Relaxed structures: Fm-3m LiCl(100) on P42/mnm MnF2(100)

4 cells of LiCl(100) on 3 of MnF2(100), with [001] along [010]; the film is strained by −2.9% and −4.9% in the plane and +3.0% along its normal. The learned potential PET-MAD placed the film on the substrate, for up to three pairs of terminations. DFT then relaxed up to 6 Å on each side of the interface, with the rest of the substrate held and the rest of the film rigid, and the same atoms of each slab alone.

The interface (32 Cl, 48 F, 32 Li and 24 Mn atoms), relaxed in r2SCAN+rVV10:
136
Lattice="0 4.8354 0 -9.869 0 0 0 0 53.76" pbc="T T F"
F -6.579 1.47 6.906
F -3.29 1.47 6.906
F 0 1.47 6.906
Mn -8.224 2.418 7.854
Mn -4.935 2.418 7.854
Mn -1.645 2.418 7.854
F -6.579 3.366 8.802
F -3.29 3.366 8.802
F 0 3.366 8.802
F -8.224 0.948 9.324
F -4.935 0.948 9.324
F -1.645 0.948 9.324
Mn -6.579 0 10.272
Mn -3.29 0 10.272
Mn 0 0 10.272
F -8.224 3.887 11.22
F -4.935 3.887 11.22
F -1.645 3.887 11.22
F -6.579 1.47 11.742
F -3.29 1.47 11.742
F 0 1.47 11.742
Mn -8.224 2.418 12.69
Mn -4.935 2.418 12.69
Mn -1.645 2.418 12.69
F -6.579 3.366 13.638
F -3.29 3.366 13.638
F 0 3.366 13.638
F -8.224 0.948 14.159
F -4.935 0.948 14.159
F -1.645 0.948 14.159
Mn -6.579 0 15.107
Mn -3.29 0 15.107
Mn 0 0 15.107
F -8.224 3.887 16.055
F -4.935 3.887 16.055
F -1.645 3.887 16.055
F -6.579 1.47 16.577
F -3.29 1.47 16.577
F 0 1.47 16.577
Mn -8.224 2.418 17.525
Mn -4.935 2.418 17.525
Mn -1.645 2.418 17.525
F -6.579 3.366 18.473
F -3.29 3.366 18.473
F 0 3.366 18.473
F -8.224 0.948 18.995
F -4.935 0.948 18.995
F -1.645 0.948 18.995
Mn -6.579 0 19.943
Mn -3.29 0 19.943
Mn 0 0 19.943
F -8.223 3.869 20.877
F -4.934 3.87 20.883
F -1.645 3.882 20.869
F -6.573 1.445 21.432
F -0.007 1.446 21.446
F -3.28 1.456 21.443
Mn -8.226 2.385 22.354
Mn -4.919 2.404 22.382
Mn -1.65 2.479 22.382
F -9.826 3.441 23.237
F -6.591 3.377 23.25
F -3.31 3.447 23.274
F -4.998 0.975 23.915
F -1.629 1.085 23.891
F -8.167 1.001 23.957
Mn -9.863 0.037 24.757
Mn -3.274 0.062 24.825
Mn -6.571 4.68 24.81
F -4.932 3.809 25.631
F -1.593 3.974 25.553
F -8.259 3.853 25.66
Cl -3.729 1.252 27.06
Li -8.92 3.628 27.418
Li -4.202 3.618 27.388
Cl -9.185 1.244 27.457
Li -1.656 1.251 28.352
Cl -6.565 3.678 28.36
Cl -1.706 3.663 28.538
Li -7.012 1.26 28.582
Li -6.656 3.678 30.926
Li -1.739 3.673 30.901
Cl -6.693 1.26 30.977
Cl -1.744 1.254 31.086
Cl -9.109 3.675 31.123
Cl -4.229 3.674 31.15
Li -4.175 1.257 31.341
Li -9.197 1.257 31.358
Cl -9.146 1.258 33.758
Li -6.679 1.258 33.758
Cl -4.212 1.258 33.758
Li -1.744 1.258 33.758
Li -9.146 3.675 33.758
Cl -6.679 3.675 33.758
Li -4.212 3.675 33.758
Cl -1.744 3.675 33.758
Li -9.146 1.258 36.376
Cl -6.679 1.258 36.376
Li -4.212 1.258 36.376
Cl -1.744 1.258 36.376
Cl -9.146 3.675 36.376
Li -6.679 3.675 36.376
Cl -4.212 3.675 36.376
Li -1.744 3.675 36.376
Cl -9.146 1.258 38.993
Li -6.679 1.258 38.993
Cl -4.212 1.258 38.993
Li -1.744 1.258 38.993
Li -9.146 3.675 38.993
Cl -6.679 3.675 38.993
Li -4.212 3.675 38.993
Cl -1.744 3.675 38.993
Li -9.146 1.258 41.611
Cl -6.679 1.258 41.611
Li -4.212 1.258 41.611
Cl -1.744 1.258 41.611
Cl -9.146 3.675 41.611
Li -6.679 3.675 41.611
Cl -4.212 3.675 41.611
Li -1.744 3.675 41.611
Cl -9.146 1.257 44.193
Cl -4.211 1.257 44.193
Cl -6.679 3.675 44.193
Cl -1.744 3.675 44.193
Li -6.676 1.258 44.276
Li -1.742 1.258 44.276
Li -9.144 3.676 44.276
Li -4.209 3.676 44.276
Li -9.144 1.258 46.65
Li -4.209 1.258 46.65
Li -6.676 3.675 46.65
Li -1.742 3.675 46.65
Cl -6.676 1.255 46.854
Cl -1.742 1.255 46.854
Cl -9.143 3.673 46.854
Cl -4.209 3.673 46.854

The strained slab of Fm-3m LiCl(100) alone (32 Cl and 32 Li atoms), relaxed in r2SCAN+rVV10:
64
Lattice="0 4.8354 0 -9.869 0 0 0 0 32" pbc="T T F"
Cl -9.153 1.256 6.827
Cl -4.213 1.257 6.825
Cl -6.682 3.673 6.822
Cl -1.746 3.676 6.833
Li -6.683 1.258 7.034
Li -1.748 1.261 7.037
Li -9.149 3.676 7.037
Li -4.219 3.677 7.037
Li -9.152 1.263 9.405
Li -4.217 1.26 9.399
Li -6.695 3.681 9.398
Li -1.76 3.678 9.382
Cl -6.686 1.258 9.492
Cl -1.751 1.26 9.492
Cl -9.155 3.678 9.493
Cl -4.221 3.677 9.492
Cl -9.153 1.26 12.082
Li -6.686 1.26 12.082
Cl -4.219 1.26 12.082
Li -1.752 1.26 12.082
Li -9.153 3.678 12.082
Cl -6.686 3.678 12.082
Li -4.219 3.678 12.082
Cl -1.752 3.678 12.082
Li -9.153 1.26 14.699
Cl -6.686 1.26 14.699
Li -4.219 1.26 14.699
Cl -1.752 1.26 14.699
Cl -9.153 3.678 14.699
Li -6.686 3.678 14.699
Cl -4.219 3.678 14.699
Li -1.752 3.678 14.699
Cl -9.153 1.26 17.317
Li -6.686 1.26 17.317
Cl -4.219 1.26 17.317
Li -1.752 1.26 17.317
Li -9.153 3.678 17.317
Cl -6.686 3.678 17.317
Li -4.219 3.678 17.317
Cl -1.752 3.678 17.317
Li -9.153 1.26 19.934
Cl -6.686 1.26 19.934
Li -4.219 1.26 19.934
Cl -1.752 1.26 19.934
Cl -9.153 3.678 19.934
Li -6.686 3.678 19.934
Cl -4.219 3.678 19.934
Li -1.752 3.678 19.934
Cl -9.153 1.26 22.517
Cl -4.218 1.26 22.517
Cl -6.686 3.677 22.517
Cl -1.751 3.677 22.517
Li -6.684 1.261 22.6
Li -1.749 1.261 22.6
Li -9.151 3.678 22.6
Li -4.216 3.678 22.6
Li -9.151 1.26 24.974
Li -4.216 1.26 24.974
Li -6.684 3.678 24.974
Li -1.749 3.678 24.974
Cl -6.683 1.258 25.178
Cl -1.749 1.258 25.178
Cl -9.151 3.676 25.178
Cl -4.216 3.676 25.178
